Relaxed surfaces of BaSr2La9Cu6N12 (C2/m)

Miller indices refer to the conventional cell with roughly a = 10.8 Å, b = 32.4 Å, c = 6.7 Å, beta = 113.9°. A slab's termination, or an adsorbate's site, needn't be the most stable one. Unless it was free, the lattice is the bulk crystal's, which may come from another functional.

A (010) slab with Ba2Cu2La2N4 beyond the crystal's formula (Ba4Cu14La20N28Sr4), relaxed in r2SCAN:
70
Lattice="6.6713 0 0 -2.2963 9.8981 0 0 0 31.9728" pbc="T T F"
Ba -0.543 3.214 7.72
Ba 4.918 6.684 7.72
La 2.853 1.703 8.026
Cu 2.187 4.949 8.036
La 1.522 8.195 8.026
Cu 0 0 8.089
N 4.91 0.653 8.126
N 3.785 4.035 8.103
N 0.59 5.863 8.103
N -0.535 9.246 8.126
N 2.819 1.714 10.51
N 1.556 8.185 10.51
Cu 1.096 2.474 10.6
N -0.613 3.234 10.646
La 3.88 4.21 10.592
La 0.495 5.689 10.592
N 4.988 6.664 10.646
Cu 3.279 7.424 10.6
La 5.017 0.745 10.678
La -0.642 9.153 10.678
Cu 0 0 13.322
N 5.026 0.836 13.325
Sr 2.723 1.749 13.305
La -0.599 3.211 13.317
N 3.929 4.239 13.328
Cu 2.187 4.949 13.319
N 0.446 5.659 13.328
La 4.974 6.687 13.317
Sr 1.652 8.149 13.305
N -0.651 9.062 13.325
N -0.627 3.236 15.942
N 5.001 6.662 15.942
La 4.994 0.742 15.956
N 2.814 1.713 16.031
Cu 1.094 2.475 15.986
La 3.865 4.207 16.017
La 0.51 5.691 16.017
Cu 3.281 7.424 15.986
N 1.561 8.185 16.031
La -0.619 9.156 15.956
N 4.93 0.71 18.644
N 3.832 4.113 18.648
N 0.543 5.785 18.648
N -0.555 9.188 18.644
Cu 0 0 18.654
La 2.786 1.738 18.656
Sr -0.536 3.2 18.668
Cu 2.187 4.949 18.65
Sr 4.911 6.698 18.668
La 1.589 8.16 18.656
N 2.8 1.715 21.327
La 3.842 4.204 21.294
La 0.533 5.694 21.294
N 1.575 8.183 21.327
La 4.979 0.739 21.381
Cu 1.092 2.475 21.373
Cu 3.283 7.423 21.373
La -0.604 9.159 21.381
N -0.631 3.236 21.463
N 5.006 6.663 21.463
N 3.948 4.296 23.847
N 0.427 5.602 23.847
Cu 0 0 23.936
N 5.073 0.914 23.869
La -0.666 3.246 23.947
Cu 2.187 4.949 23.883
La 5.04 6.653 23.947
N -0.698 8.984 23.869
Ba 2.731 1.735 24.253
Ba 1.644 8.163 24.253

A (010) slab with Ba4Cu2La4N8 beyond the crystal's formula (Ba8Cu26La40N56Sr8), relaxed in r2SCAN:
138
Lattice="10.161 0 0 3.0154 12.9973 0 0 0 31.9728" pbc="T T F"
Ba 9.1 3.08 7.701
Ba 2.568 3.416 7.7
Ba 10.513 9.642 7.723
Ba 4.17 9.852 7.723
La 6.935 0.207 8.05
Cu 11.61 6.535 8.028
La 8.258 6.611 8.008
La 6.426 12.883 8.007
Cu 3.073 12.959 8.027
N 1.282 1.328 8.089
N 4.791 1.71 8.135
Cu 5.834 3.248 8.096
N 6.877 4.786 8.135
N 10.386 5.168 8.09
La 4.733 6.289 8.05
N 2.707 7.875 8.11
N 11.977 11.619 8.109
N 6.173 7.921 8.224
N 8.51 11.573 8.223
N 8.359 6.625 10.509
N 6.325 12.868 10.508
N 6.896 0.15 10.552
La 1.113 1.468 10.57
Cu 8.02 1.647 10.636
Cu 3.648 4.85 10.636
La 10.555 5.028 10.571
N 4.772 6.348 10.552
La 2.588 7.98 10.575
Cu 9.499 8.121 10.597
La 6.214 8.266 10.603
N 10.616 9.621 10.634
N 4.067 9.873 10.635
La 8.469 11.229 10.603
Cu 5.184 11.373 10.597
La 12.095 11.515 10.575
La 4.733 1.809 10.687
N 9.138 3.133 10.656
N 2.531 3.364 10.655
La 6.935 4.687 10.688
Sr 6.923 0.196 13.304
N 1.087 1.528 13.327
N 4.648 1.837 13.329
La 9.107 3.111 13.314
Cu 5.835 3.248 13.328
La 2.563 3.384 13.314
N 7.022 4.659 13.328
N 10.582 4.969 13.331
Sr 4.745 6.302 13.303
Cu 11.662 6.504 13.318
Sr 8.42 6.704 13.299
N 2.588 8.036 13.329
N 6.158 8.338 13.343
La 10.602 9.618 13.302
Cu 7.341 9.748 13.32
La 4.081 9.879 13.301
N 8.525 11.158 13.344
N 12.095 11.46 13.325
Sr 6.263 12.792 13.301
Cu 3.022 12.991 13.316
N 9.127 3.127 15.942
N 2.54 3.372 15.939
N 10.636 9.626 15.935
N 4.05 9.87 15.938
N 6.867 0.122 16.038
La 1.106 1.465 16.021
Cu 7.996 1.625 15.989
La 4.733 1.779 15.96
La 6.938 4.717 15.956
Cu 3.671 4.874 15.986
La 10.565 5.031 16.017
N 4.802 6.376 16.033
N 8.376 6.621 16.03
La 2.609 7.969 16.012
Cu 9.507 8.123 15.984
La 6.236 8.283 15.952
La 8.445 11.216 15.957
Cu 5.179 11.373 15.986
La 12.073 11.529 16.016
N 6.308 12.875 16.035
N 1.185 1.41 18.63
N 4.754 1.712 18.644
N 6.921 4.779 18.642
N 10.481 5.089 18.645
Cu 1.507 6.5 18.645
N 2.694 7.911 18.644
N 6.255 8.22 18.646
N 8.423 11.285 18.647
N 11.994 11.587 18.629
Cu 0.001 0 18.653
La 6.901 0.13 18.671
Sr 9.082 3.044 18.673
Cu 5.841 3.244 18.655
Sr 2.597 3.446 18.67
La 4.779 6.364 18.659
La 8.396 6.637 18.659
Sr 10.58 9.552 18.669
Cu 7.335 9.754 18.657
Sr 4.094 9.954 18.672
La 6.277 12.866 18.672
N 6.887 0.127 21.339
Cu 3.694 4.898 21.337
La 10.568 5.061 21.285
N 4.811 6.384 21.317
N 8.365 6.615 21.317
La 2.609 7.939 21.286
Cu 9.483 8.101 21.336
N 6.29 12.872 21.338
La 1.128 1.482 21.37
Cu 8.004 1.627 21.375
La 4.754 1.768 21.398
N 2.57 3.4 21.421
La 6.948 4.72 21.402
La 6.229 8.28 21.402
N 10.607 9.598 21.421
La 8.423 11.23 21.398
Cu 5.173 11.372 21.375
La 12.049 11.516 21.37
N 9.144 3.123 21.463
N 4.033 9.877 21.464
N 1.169 1.827 23.749
N 12.008 11.173 23.75
N 10.626 4.962 23.838
N 2.551 8.038 23.838
N 4.635 1.873 23.863
Cu 5.893 3.213 23.944
La 2.609 3.459 23.923
N 7.117 4.58 23.882
Cu 1.508 6.5 23.877
N 6.06 8.42 23.884
La 10.568 9.541 23.923
Cu 7.284 9.786 23.945
N 8.542 11.127 23.864
La 9.245 3.137 23.964
La 3.932 9.863 23.966
Ba 6.99 0.106 24.25
Ba 6.187 12.893 24.25
Ba 4.774 6.332 24.273
Ba 8.403 6.668 24.272

A (010) slab with Ba4Cu2La4N8 beyond the crystal's formula (Ba12Cu50La76N104Sr16), relaxed in r2SCAN:
258
Lattice="6.6713 0 0 2.0786 19.7962 0 0 0 48.1456" pbc="T T F"
Ba 6.175 3.214 7.728
Ba 3.78 13.122 7.73
Ba 2.606 16.598 7.722
Ba 4.937 6.66 7.771
La 2.886 1.721 8.041
Cu 2.23 4.949 8.019
La 7.154 11.625 8.027
Cu 6.53 14.862 8.032
La 5.896 18.099 8.023
Cu 0.016 0.009 8.088
N 4.929 0.658 8.128
N 3.835 4.046 8.112
N 0.64 5.86 8.099
La 1.475 8.229 8.079
N 6.042 9.267 8.115
Cu 4.296 9.922 8.062
N 2.544 10.577 8.133
N 8.123 13.948 8.1
N 4.935 15.776 8.103
N 3.851 19.156 8.127
N 1.344 8.319 10.449
N 2.858 1.711 10.519
N 7.13 11.638 10.507
N 5.929 18.087 10.509
Cu 1.142 2.466 10.607
La 3.992 4.263 10.596
La 0.63 5.729 10.617
Cu 5.411 12.391 10.594
N 3.71 13.144 10.645
La 1.545 14.116 10.593
La 4.848 15.592 10.589
N 2.682 16.573 10.647
Cu 7.648 17.329 10.598
La 5.04 0.751 10.681
N 6.113 3.224 10.653
N 5.205 6.54 10.726
La 5.894 9.096 10.653
La 2.592 10.61 10.677
La 3.746 19.061 10.681
Cu 0.014 -0.001 13.328
N 5.046 0.835 13.331
Sr 2.753 1.755 13.298
La 6.112 3.203 13.321
N 3.961 4.233 13.331
La 5.009 6.665 13.268
Sr 1.625 8.172 13.267
N 5.986 9.071 13.345
Cu 4.342 9.899 13.338
N 2.694 10.721 13.317
Sr 7.057 11.647 13.3
La 3.743 13.106 13.301
N 1.609 14.136 13.331
Cu 6.543 14.845 13.323
N 4.806 15.557 13.33
La 2.672 16.587 13.319
Sr 6.028 18.046 13.305
N 3.733 18.957 13.326
Cu 2.228 4.94 13.356
N 7.167 5.661 13.353
N 6.057 3.235 15.936
N 5.005 6.658 15.93
La 6.041 9.144 15.946
La 2.675 10.637 15.95
N 3.735 13.133 15.928
N 2.704 16.558 15.932
La 5 0.743 15.958
N 2.824 1.71 16.016
Cu 1.108 2.476 15.973
La 3.884 4.21 16.016
La 7.193 5.699 16.012
Cu 3.283 7.422 15.957
N 1.561 8.188 15.997
N 7.174 11.612 16.013
Cu 5.453 12.369 15.97
La 1.557 14.103 16.016
La 4.879 15.585 16.014
Cu 7.656 17.322 15.975
N 5.938 18.084 16.016
La 3.764 19.056 15.953
Cu 0.003 -0.001 18.671
N 4.941 0.714 18.672
La 2.794 1.742 18.661
Sr 6.137 3.21 18.66
N 3.837 4.124 18.673
Cu 2.192 4.951 18.672
N 7.219 5.777 18.678
Sr 4.917 6.689 18.658
La 1.585 8.157 18.658
N 6.106 9.183 18.674
Cu 4.371 9.896 18.668
N 2.636 10.611 18.667
La 7.157 11.637 18.66
Sr 3.828 13.106 18.656
N 1.531 14.02 18.671
Cu 6.558 14.846 18.67
N 4.914 15.671 18.67
Sr 2.618 16.587 18.657
La 5.961 18.052 18.661
N 3.815 19.081 18.67
N 2.821 1.714 21.229
N 1.557 8.184 21.226
N 7.191 11.613 21.228
N 5.931 18.08 21.229
Cu 1.093 2.477 21.301
La 3.875 4.219 21.314
La 7.175 5.68 21.314
Cu 3.285 7.421 21.299
Cu 5.463 12.375 21.3
La 1.574 14.117 21.312
La 4.875 15.576 21.314
Cu 7.659 17.318 21.301
La 4.996 0.765 21.363
N 6.047 3.238 21.39
N 5.002 6.661 21.389
La 6.051 9.132 21.362
La 2.697 10.665 21.361
N 3.746 13.136 21.387
N 2.705 16.558 21.388
La 3.756 19.03 21.362
Cu 0 0 24.073
N 5.071 0.908 24.073
Ba 2.633 1.782 24.073
La 6.064 3.226 24.074
N 3.948 4.303 24.074
Cu 2.189 4.949 24.074
N 7.101 5.596 24.073
La 4.985 6.673 24.074
Ba 1.743 8.117 24.073
N 5.976 8.991 24.076
Cu 4.375 9.898 24.073
N 2.774 10.805 24.07
Ba 7.006 11.679 24.073
La 3.765 13.123 24.072
N 1.649 14.2 24.072
Cu 6.561 14.847 24.072
N 4.802 15.493 24.072
La 2.686 16.57 24.072
Ba 6.117 18.014 24.073
N 3.679 18.888 24.073
La 4.994 0.766 26.783
Cu 1.091 2.478 26.845
N 6.045 3.238 26.758
La 3.875 4.22 26.832
La 7.176 5.679 26.833
N 5.004 6.66 26.759
Cu 3.287 7.421 26.846
La 6.053 9.132 26.784
La 2.698 10.664 26.784
Cu 5.465 12.375 26.846
N 3.748 13.135 26.757
La 1.575 14.116 26.832
La 4.875 15.577 26.831
N 2.703 16.559 26.756
Cu 7.657 17.319 26.844
La 3.753 19.031 26.782
N 2.819 1.716 26.917
N 1.559 8.183 26.918
N 7.193 11.613 26.92
N 5.929 18.082 26.917
Cu 6.668 0.001 29.474
N 4.935 0.715 29.475
La 2.788 1.744 29.485
Sr 6.132 3.209 29.488
N 3.836 4.125 29.476
Cu 2.192 4.95 29.476
N 7.218 5.776 29.474
Sr 4.922 6.69 29.49
La 1.593 8.159 29.485
N 6.114 9.185 29.478
Cu 4.379 9.9 29.477
N 2.644 10.613 29.472
La 7.165 11.639 29.487
Sr 3.832 13.107 29.488
N 1.531 14.019 29.468
Cu 6.557 14.846 29.473
N 4.913 15.672 29.473
Sr 2.613 16.586 29.485
La 5.956 18.054 29.485
N 3.809 19.082 29.474
N 2.812 1.712 32.13
La 3.871 4.211 32.132
La 7.193 5.693 32.13
N 1.575 8.184 32.132
N 7.189 11.608 32.148
La 1.557 14.097 32.134
La 4.865 15.586 32.129
N 5.925 18.086 32.129
La 4.986 0.74 32.193
Cu 1.094 2.474 32.171
N 6.046 3.238 32.213
N 5.015 6.663 32.217
Cu 3.297 7.427 32.176
La 6.074 9.159 32.196
La 2.709 10.652 32.2
Cu 5.467 12.374 32.188
N 3.745 13.139 32.216
N 2.693 16.561 32.21
Cu 7.642 17.321 32.172
La 3.749 19.054 32.188
Cu 6.657 0.001 34.817
N 5.017 0.839 34.82
Sr 2.722 1.75 34.841
La 6.077 3.209 34.827
N 3.944 4.239 34.815
Cu 2.207 4.951 34.823
N 7.141 5.66 34.815
La 5.007 6.691 34.844
Sr 1.692 8.149 34.846
N 6.056 9.075 34.828
Cu 4.408 9.897 34.807
N 2.764 10.725 34.801
N 1.582 14.135 34.792
Cu 6.522 14.856 34.79
N 4.789 15.563 34.814
La 2.638 16.593 34.825
Sr 5.997 18.042 34.848
N 3.704 18.961 34.814
Sr 7.124 11.624 34.879
La 3.741 13.131 34.878
N 3.545 13.256 37.419
La 5.004 0.735 37.464
Cu 1.101 2.467 37.547
N 6.068 3.223 37.499
N 5.04 6.652 37.501
La 6.158 9.186 37.468
La 2.856 10.701 37.493
La 8.12 14.067 37.529
La 4.758 15.533 37.55
N 2.637 16.573 37.493
Cu 7.608 17.33 37.538
La 3.71 19.045 37.465
N 2.821 1.709 37.636
La 3.902 4.205 37.556
La 7.205 5.68 37.553
Cu 3.339 7.405 37.552
N 1.62 8.158 37.638
N 5.892 18.085 37.627
N 7.406 11.477 37.696
N 4.899 0.64 40.019
N 3.815 4.02 40.043
N 0.627 5.849 40.045
N 6.205 9.219 40.013
N 2.708 10.529 40.03
N 8.11 13.936 40.046
N 4.915 15.75 40.034
N 3.821 19.139 40.017
La 2.854 1.697 40.123
Cu 2.22 4.934 40.114
La 1.596 8.171 40.118
Cu 4.454 9.874 40.083
La 7.275 11.567 40.067
Cu 6.52 14.847 40.127
La 5.864 18.075 40.105
Cu 8.734 19.787 40.058
Ba 6.144 3.198 40.423
Ba 4.97 6.674 40.416
Ba 3.812 13.136 40.375
Ba 2.575 16.582 40.417

A (010) slab with BaCu4La5N8Sr2 beyond the crystal's formula (Ba4Cu22La32N44Sr8), relaxed in r2SCAN:
110
Lattice="6.6713 0 0 -2.2963 9.8981 0 0 0 42.7978" pbc="T T F"
Sr 2.766 1.677 7.912
La -0.707 3.209 7.928
La 5.082 6.689 7.928
Sr 1.609 8.221 7.912
Cu 0 0 8.006
Cu 2.187 4.949 8.014
N 5.032 0.84 8.095
N 3.917 4.229 8.058
N 0.458 5.669 8.058
N -0.658 9.058 8.095
N -0.637 3.232 10.359
N 5.011 6.666 10.359
Cu 1.092 2.477 10.493
Cu 3.283 7.421 10.493
La 4.987 0.73 10.574
N 2.802 1.72 10.597
La 3.842 4.191 10.6
La 0.533 5.708 10.6
N 1.573 8.178 10.597
La -0.612 9.168 10.574
Cu 0 0 13.347
La 2.788 1.727 13.323
Ba -0.446 3.166 13.292
N 3.792 4.042 13.327
Cu 2.187 4.949 13.324
N 0.583 5.856 13.327
Ba 4.821 6.732 13.292
La 1.587 8.171 13.323
N 4.909 0.649 13.353
N -0.534 9.249 13.353
N 2.815 1.713 15.989
La 3.866 4.184 16.015
La 0.509 5.714 16.015
N 1.559 8.185 15.989
La 4.986 0.73 16.069
Cu 1.097 2.474 16.065
N -0.628 3.236 16.136
N 5.003 6.662 16.136
Cu 3.278 7.424 16.065
La -0.611 9.168 16.069
Cu 0 0 18.719
N 5.028 0.827 18.72
Sr 2.728 1.74 18.722
La -0.602 3.208 18.72
N 3.922 4.236 18.715
Cu 2.187 4.949 18.717
N 0.453 5.662 18.715
La 4.977 6.69 18.72
Sr 1.647 8.158 18.722
N -0.653 9.071 18.72
La 4.993 0.743 21.367
N 2.814 1.712 21.439
Cu 1.094 2.475 21.399
N -0.627 3.237 21.359
La 3.866 4.206 21.431
La 0.509 5.692 21.431
N 5.002 6.661 21.359
Cu 3.281 7.424 21.399
N 1.561 8.186 21.439
La -0.618 9.155 21.367
Cu 0 0 24.08
N 4.937 0.713 24.083
La 2.79 1.741 24.077
Sr -0.541 3.209 24.076
N 3.831 4.122 24.078
Cu 2.187 4.949 24.079
N 0.544 5.776 24.078
Sr 4.916 6.689 24.076
La 1.585 8.157 24.077
N -0.562 9.185 24.083
N 2.816 1.713 26.662
Cu 1.091 2.475 26.733
La 3.873 4.219 26.729
La 0.502 5.679 26.729
Cu 3.284 7.423 26.733
N 1.559 8.185 26.662
La 4.993 0.765 26.782
N -0.628 3.236 26.808
N 5.003 6.662 26.808
La -0.618 9.133 26.782
N 3.95 4.3 29.445
N 0.425 5.598 29.445
Cu 0 0 29.474
N 5.066 0.907 29.471
Ba 2.633 1.783 29.506
La -0.6 3.222 29.474
Cu 2.187 4.949 29.451
La 4.975 6.676 29.474
Ba 1.741 8.115 29.506
N -0.691 8.991 29.471
La 5.016 0.759 32.198
N -0.614 3.229 32.201
La 3.872 4.219 32.224
La 0.503 5.679 32.224
N 4.989 6.669 32.201
La -0.641 9.14 32.198
Cu 1.095 2.472 32.304
Cu 3.279 7.426 32.304
N 2.824 1.717 32.439
N 1.551 8.181 32.439
N 4.942 0.72 34.74
N 3.826 4.109 34.703
N 0.549 5.789 34.703
N -0.567 9.178 34.74
Cu 0 0 34.784
Cu 2.187 4.949 34.792
La 2.895 1.74 34.87
Sr -0.579 3.272 34.886
Sr 4.954 6.626 34.886
La 1.48 8.158 34.87

A (010) slab with Ba2Cu4La4N8 beyond the crystal's formula (Ba6Cu28La40N56Sr8), relaxed in r2SCAN:
138
Lattice="10.161 0 0 3.0154 12.9973 0 0 0 31.9728" pbc="T T F"
Ba 9.461 3.091 7.566
Ba 10.555 9.46 7.723
Ba 4.088 9.93 7.675
La 3.302 0.157 7.905
La 6.861 0.041 7.961
La 4.729 6.311 8.02
Cu 1.529 6.495 8.046
La 8.287 6.595 7.974
Cu 13.071 12.873 8.041
Cu 5.93 3.226 8.073
N 6.868 4.831 8.108
N 10.32 5.33 8.134
N 2.805 7.835 8.12
N 6.239 8.171 8.13
Cu 7.276 9.755 8.067
N 8.301 11.312 8.092
N 11.842 11.494 8.097
N 1.15 1.148 8.177
N 5 1.643 8.15
N 6.888 0.117 10.494
La 1.149 1.521 10.548
La 10.607 5.022 10.544
N 4.796 6.366 10.5
N 8.351 6.619 10.525
N 6.321 12.926 10.476
Cu 8.031 1.623 10.561
La 4.736 1.845 10.632
N 9.159 3.117 10.637
La 6.987 4.685 10.636
La 2.618 7.997 10.577
Cu 9.485 8.114 10.614
La 6.222 8.283 10.637
La 8.41 11.237 10.625
Cu 5.186 11.412 10.566
La 12.05 11.502 10.562
Cu 3.67 4.869 10.656
N 10.612 9.601 10.66
N 4.065 9.91 10.654
N 2.569 3.398 10.87
Cu 10.156 -0.001 13.322
Sr 6.915 0.204 13.276
N 4.681 1.828 13.332
La 9.117 3.12 13.298
Cu 5.853 3.245 13.32
La 2.574 3.392 13.341
N 7.024 4.664 13.325
Sr 4.76 6.298 13.292
Cu 11.665 6.508 13.325
Sr 8.43 6.696 13.292
N 2.6 8.034 13.322
N 6.154 8.343 13.331
La 10.599 9.615 13.295
Cu 7.338 9.752 13.305
La 4.077 9.892 13.298
N 8.523 11.161 13.301
N 12.086 11.462 13.324
Sr 6.261 12.815 13.276
N 1.072 1.527 13.361
N 10.575 4.982 13.351
La 4.735 1.779 15.945
N 9.123 3.131 15.944
N 10.635 9.624 15.936
N 4.047 9.871 15.94
La 8.444 11.22 15.942
N 6.872 0.119 16.029
La 1.099 1.47 16.028
Cu 7.998 1.625 15.986
N 2.536 3.374 15.99
La 6.946 4.72 15.955
Cu 3.671 4.874 16.008
La 10.567 5.026 16.031
N 4.803 6.375 16.033
N 8.376 6.622 16.036
La 2.614 7.968 16.017
Cu 9.505 8.123 15.986
La 6.236 8.279 15.956
Cu 5.179 11.372 15.964
La 12.065 11.527 16.018
N 6.313 12.873 15.983
N 1.153 1.422 18.64
N 4.762 1.722 18.611
N 6.924 4.784 18.649
N 2.696 7.904 18.641
Cu 7.345 9.739 18.647
N 8.435 11.264 18.622
N 11.987 11.583 18.648
La 6.275 12.855 18.632
Cu 10.142 0.004 18.653
La 6.878 0.129 18.675
Sr 9.08 3.045 18.696
Cu 5.839 3.25 18.651
Sr 2.589 3.432 18.696
N 10.488 5.086 18.672
La 4.773 6.355 18.674
Cu 1.512 6.495 18.668
La 8.412 6.632 18.678
N 6.25 8.213 18.651
Sr 10.581 9.551 18.681
Sr 4.09 9.949 18.681
N 6.28 12.849 21.103
N 6.836 0.132 21.335
La 1.098 1.404 21.341
La 10.601 5.009 21.348
N 4.784 6.336 21.319
N 8.398 6.646 21.313
La 2.627 7.964 21.336
Cu 5.18 11.378 21.317
La 12.024 11.562 21.337
Cu 7.964 1.627 21.412
La 4.686 1.728 21.425
La 6.961 4.744 21.411
Cu 3.663 4.835 21.407
Cu 9.526 8.132 21.359
La 6.231 8.25 21.396
N 10.66 9.628 21.447
La 8.403 11.225 21.428
N 9.108 3.133 21.479
N 2.529 3.321 21.497
N 4.053 9.881 21.472
N 0.834 1.606 23.822
N 4.685 2.102 23.796
N 2.611 8.076 23.843
N 8.691 10.917 23.839
Cu 10.065 0.023 23.9
Cu 5.94 3.374 23.932
N 7.168 4.753 23.876
N 10.709 4.935 23.881
Cu 1.574 6.492 23.906
N 6.045 8.412 23.853
Cu 7.32 9.751 23.926
N 12.143 11.416 23.865
La 9.134 3.208 24.012
La 10.723 9.651 23.998
La 4.121 9.936 23.953
La 2.532 3.092 24.068
Ba 8.456 6.787 24.25
Ba 4.762 6.316 24.298
Ba 6.534 0.158 24.407

A (010) slab with Cu6La8N12Sr4 beyond the crystal's formula (Ba2Cu18La26N36Sr8), relaxed in r2SCAN:
90
Lattice="6.6713 0 0 -2.2963 9.8981 0 0 0 37.344" pbc="T T F"
Sr 2.764 1.682 7.916
La -0.707 3.213 7.94
La 5.082 6.685 7.94
Sr 1.611 8.216 7.916
Cu 0 0 7.992
Cu 2.187 4.949 8.005
N 5.04 0.856 8.082
N 3.924 4.241 8.051
N 0.451 5.657 8.051
N -0.665 9.042 8.082
N -0.636 3.235 10.431
N 5.011 6.663 10.431
Cu 1.088 2.479 10.535
Cu 3.287 7.42 10.535
La 4.995 0.741 10.568
N 2.802 1.721 10.585
La 3.843 4.212 10.612
La 0.532 5.686 10.612
N 1.573 8.177 10.585
La -0.62 9.157 10.568
Cu 0 0 13.288
N 4.935 0.719 13.295
La 2.784 1.743 13.268
Sr -0.54 3.208 13.253
N 3.837 4.127 13.273
Cu 2.187 4.949 13.271
N 0.538 5.771 13.273
Sr 4.915 6.69 13.253
La 1.591 8.155 13.268
N -0.56 9.179 13.295
N 2.819 1.719 15.825
N 1.556 8.179 15.825
Cu 1.09 2.48 15.895
La 3.873 4.221 15.914
La 0.502 5.677 15.914
Cu 3.285 7.418 15.895
La 4.995 0.767 15.964
N -0.626 3.24 15.981
N 5.001 6.658 15.981
La -0.62 9.131 15.964
Cu 0 0 18.672
N 5.071 0.91 18.672
Ba 2.63 1.783 18.672
La -0.608 3.225 18.672
N 3.948 4.303 18.672
Cu 2.187 4.949 18.672
N 0.427 5.595 18.672
La 4.983 6.673 18.672
Ba 1.745 8.116 18.672
N -0.697 8.988 18.672
La 4.995 0.767 21.38
Cu 1.09 2.48 21.449
N -0.626 3.24 21.363
La 3.873 4.221 21.43
La 0.502 5.677 21.43
N 5.001 6.658 21.363
Cu 3.285 7.418 21.449
La -0.62 9.131 21.38
N 2.819 1.719 21.519
N 1.556 8.179 21.519
N 4.935 0.719 24.049
N -0.56 9.179 24.049
Cu 0 0 24.056
La 2.784 1.743 24.076
Sr -0.54 3.208 24.091
N 3.837 4.127 24.071
Cu 2.187 4.949 24.073
N 0.538 5.771 24.071
Sr 4.915 6.69 24.091
La 1.591 8.155 24.076
La 3.843 4.212 26.732
La 0.532 5.686 26.732
La 4.995 0.741 26.776
N 2.802 1.721 26.759
Cu 1.088 2.479 26.809
Cu 3.287 7.42 26.809
N 1.573 8.177 26.759
La -0.62 9.157 26.776
N -0.636 3.235 26.914
N 5.011 6.663 26.914
N 5.04 0.856 29.262
N 3.924 4.241 29.293
Cu 2.187 4.949 29.339
N 0.451 5.657 29.293
N -0.665 9.042 29.262
Cu 0 0 29.352
Sr 2.764 1.682 29.428
La -0.707 3.213 29.404
La 5.082 6.685 29.404
Sr 1.611 8.216 29.428
